Rb3Sc3Te4Se2 (C2/m)

Rb3Sc3Te4Se2 was derived from RbScTe2 (R-3m; itself a constructed crystal) by replacing 33.3% of the Te by Se in an ordered pattern.

How was it computed?
r2SCAN: meta-GGA DFT (our DFT code), gave the structure
HSE06: hybrid DFT (our DFT code), at the r2SCAN geometry
PBEsol: plane-wave DFT (our DFT code), relaxed for itself

Computing times, on virtual CPUs of a shared AMD EPYC server
Method | k-points | One run
r2SCAN (our DFT code) | 4×4×3 | 82 s on 1 CPU
PBEsol (our DFT code) | 4×4×3 | 51 s on 1 CPU
r2SCAN+D3(BJ)-ATM (our DFT code) | 4×4×3 | 69 s on 2 CPUs
DD-r2SCANH (VASP) | 3×3×2 | not given
HSE06 (our DFT code) | 3×3×2 | 68 s on 2 CPUs
One run is the wall time to compute the 12-atom cell from scratch, at fixed geometry with those k-points, plus any analysis of its bands, orbitals and charges, which differs between methods. One run of DD-r2SCANH (VASP) leaves out the run for its permittivity.

Spin-orbit coupling is left out of the properties listed below, though the crystal holds Te.

Where are the atoms?
The crystal is monoclinic (C2/m). Its primitive cell in POSCAR format:
Rb3Sc3Te4Se2
1.0
3.6617 6.3589 -0.0158
-3.6617 6.3589 0.0158
-2.4768 0 8.2833
Sc Rb Te Se
3 3 4 2
Direct
0.5131 0.5131 0.5
0.8202 0.8202 0.5
0.1667 0.1667 0.5
0.0135 0.0135 0
0.3199 0.3199 0
0.6667 0.6667 0
0.228 0.7655 0.6948
0.5679 0.1054 0.6948
0.1054 0.5679 0.3052
0.7655 0.228 0.3052
0.8962 0.4371 0.6738
0.4371 0.8962 0.3262

What does the calculation predict?
Property | r2SCAN | HSE06 | PBEsol
Band gap (eV) | 1.33 | 1.81 | 0.85
Formation energy (eV/atom) | −1.595 | n/a | −1.352
Volume per atom (Å³) | 32.10 | n/a | 30.80
Mean static permittivity | 14.2 | n/a | 16.2

In r2SCAN the gap is indirect; the valence edge is mainly Te p; the conduction edge is mainly Sc d.

What is known of its stability?
At 0 K, r2SCAN finds no imaginary vibration at the zone centre. Its r2SCAN energy of mixing from RbScTe2 and RbScSe2 in the R-3m structure is +14 meV/atom.